Relaxed crystal structures

ZrS3 (P21/m), relaxed in HSE06+D3:
{"group": "P2_1/m", "cell": {"a": 5.053, "b": 3.59, "c": 8.787, "beta": 97.13}, "sites": [["Zr", "2e", 0.2162, 0.25, 0.3426], ["S", "2e", 0.0296, 0.25, 0.832], ["S", "2e", 0.6238, 0.25, 0.8379], ["S", "2e", 0.7376, 0.25, 0.4442]]}

ZrSeS2 (P21/m), relaxed in HSE06+D3:
{"group": "P2_1/m", "cell": {"a": 5.056, "b": 3.63, "c": 8.973, "beta": 98.12}, "sites": [["Zr", "2e", 0.2102, 0.25, 0.3454], ["S", "2e", 0.0546, 0.25, 0.816], ["Se", "2e", 0.6317, 0.25, 0.852], ["S", "2e", 0.7344, 0.25, 0.4471]]}

ZrSeS2 (Pm), relaxed in HSE06+D3:
{"group": "Pm", "cell": {"a": 5.128, "b": 3.621, "c": 8.92, "beta": 97.26}, "sites": [["Zr", "1a", 0.216, 0, 0.346], ["Zr", "1b", 0.7813, 0.5, 0.6527], ["Se", "1a", 0.06, 0, 0.8303], ["Se", "1a", 0.6127, 0, 0.8499], ["S", "1a", 0.7364, 0, 0.4447], ["S", "1b", 0.2616, 0.5, 0.5536], ["S", "1b", 0.9739, 0.5, 0.174], ["S", "1b", 0.3742, 0.5, 0.1694]]}

ThZrSe6 (Pm), relaxed in HSE06+D3:
{"group": "Pm", "cell": {"a": 5.479, "b": 3.924, "c": 9.371, "beta": 96.7}, "sites": [["Zr", "1a", 0.214, 0, 0.337], ["Th", "1b", 0.7776, 0.5, 0.6611], ["Se", "1a", 0.0559, 0, 0.8418], ["Se", "1a", 0.6308, 0, 0.8695], ["Se", "1a", 0.7302, 0, 0.4298], ["Se", "1b", 0.255, 0.5, 0.5456], ["Se", "1b", 0.9637, 0.5, 0.1762], ["Se", "1b", 0.3861, 0.5, 0.1665]]}

ZrSb2Se5 (C2/m), relaxed in HSE06+D3:
{"group": "C2/m", "cell": {"a": 12.614, "b": 3.891, "c": 9.683, "beta": 118.23}, "sites": [["Zr", "2a", 0, 0, 0], ["Sb", "4i", 0.588, 0, 0.373], ["Se", "4i", 0.3983, 0, 0.0946], ["Se", "4i", 0.1964, 0, 0.2739], ["Se", "2c", 0, 0, 0.5]]}

ZrTiS6 (Pm), relaxed in HSE06+D3:
{"group": "Pm", "cell": {"a": 4.961, "b": 3.475, "c": 8.692, "beta": 97.12}, "sites": [["Zr", "1a", 0.216, 0, 0.343], ["Ti", "1b", 0.7836, 0.5, 0.6566], ["S", "1a", 0.026, 0, 0.8216], ["S", "1a", 0.6199, 0, 0.8264], ["S", "1a", 0.7398, 0, 0.4538], ["S", "1b", 0.2637, 0.5, 0.5598], ["S", "1b", 0.9623, 0.5, 0.1633], ["S", "1b", 0.3762, 0.5, 0.1554]]}

ZrSe2S (P21/m), relaxed in HSE06+D3:
{"group": "P2_1/m", "cell": {"a": 5.185, "b": 3.653, "c": 9.077, "beta": 97.62}, "sites": [["Zr", "2e", 0.2169, 0.25, 0.3506], ["Se", "2e", 0.0575, 0.25, 0.8262], ["Se", "2e", 0.6129, 0.25, 0.8396], ["S", "2e", 0.7369, 0.25, 0.4474]]}

HfZrSeS5 (Pm), relaxed in HSE06+D3:
{"group": "Pm", "cell": {"a": 5.043, "b": 3.597, "c": 8.872, "beta": 97.16}, "sites": [["Zr", "1a", 0.213, 0, 0.344], ["Hf", "1b", 0.782, 0.5, 0.656], ["S", "1a", 0.0283, 0, 0.8284], ["S", "1a", 0.6194, 0, 0.8327], ["S", "1a", 0.7352, 0, 0.4477], ["S", "1b", 0.261, 0.5, 0.5554], ["S", "1b", 0.9524, 0.5, 0.18], ["Se", "1b", 0.378, 0.5, 0.1446]]}
